Relaxed point defects in CdPb3Ru4O14 (R-3m)

Each is one defect in a periodic cell, named by the atoms that it adds and removes. Nearby atoms may have rearranged, and its site needn't be the most stable one. Unless it was free, the lattice is the bulk crystal's, which may come from another functional.

One O vacancy (Cd4O55Pb12Ru16, net moment 26.5 μB), relaxed in r2SCAN+U:
87
Lattice="-7.3 4.1661 -5.844 0 -4.2048 -11.7158 -14.6 8.4096 23.4316" pbc="T T T"
O -5.838 -0.864 -14.226
O -9.488 1.278 -12.753
Pb -7.3 2.01 -11.76
O -7.3 2.386 -9.231
Ru -3.659 -0.016 -8.771
Ru -9.127 3.1 -8.763
O -9.481 1.241 -8.303
O -5.119 1.241 -8.303
O -3.66 -0.408 -6.829
O -13.075 3.325 -6.834
O -8.82 3.346 -6.833
Pb -9.13 1.048 -5.852
Pb -5.47 1.048 -5.852
O -10.965 2.128 -5.029
O -2.165 -1.277 -4.853
O -7.3 2.482 -4.889
O -10.958 4.631 -3.458
O -5.837 0.806 -3.403
Ru -7.3 2.068 -2.962
Cd -10.913 2.097 -2.888
Cd -3.687 2.097 -2.888
Ru -12.784 5.207 -2.901
O -13.119 3.327 -2.464
O -8.762 3.341 -2.51
O -3.644 -0.423 -2.395
O -7.3 1.603 -1.039
O -16.719 5.45 -0.961
O -12.481 5.45 -0.961
O -10.802 2.127 -0.734
O -3.798 2.127 -0.734
Pb -3.71 0.023 0.014
Pb -12.735 3.147 0.021
Pb -9.01 3.18 0.012
Pb -5.59 3.18 0.012
Pb -14.6 6.265 0.031
O -14.6 4.212 0.799
O -5.79 0.785 0.997
O -1.538 0.822 0.954
O -10.954 4.593 1.003
O -14.6 6.697 2.412
O -9.424 2.959 2.551
O -5.176 2.959 2.551
Ru -1.834 1.057 2.888
Cd -14.6 4.197 2.936
Ru -10.941 4.189 2.945
Cd -7.3 4.171 2.927
Ru -16.429 7.313 2.942
Ru -12.771 7.313 2.942
O -12.405 5.435 3.393
O -7.3 1.643 3.484
O -10.94 3.797 4.886
O -16.125 7.53 4.882
O -20.38 7.55 4.882
O -7.3 4.138 5.087
Ru -10.934 2.109 5.858
Ru -3.666 2.109 5.858
Pb -12.776 5.21 5.892
Ru -14.6 8.337 5.867
O -18.235 6.333 6.686
O -9.421 2.911 6.846
O -5.179 2.911 6.846
O -14.6 6.654 6.851
O -13.155 5.01 8.335
O -8.763 5.011 8.313
O -18.242 8.836 8.257
Ru -14.6 6.275 8.797
Ru -16.416 9.412 8.815
O -10.956 3.781 9.321
O -16.081 7.532 9.251
O -14.6 5.89 10.728
O -19.712 9.687 10.679
Ru -14.6 4.211 11.695
Pb -10.89 4.228 11.73
Pb -16.465 7.352 11.737
O -13.062 5.027 12.67
O -8.81 4.99 12.713
O -18.246 8.798 12.718
O -16.798 7.13 14.17
O -12.402 7.13 14.17
Ru -12.766 5.261 14.604
Ru -20.074 11.509 14.669
O -14.6 5.851 15.081
O -16.795 9.64 15.109
O -14.6 8.296 16.789
Pb -16.424 9.415 17.608
O -12.436 7.133 18.579
O -16.045 9.215 20.05
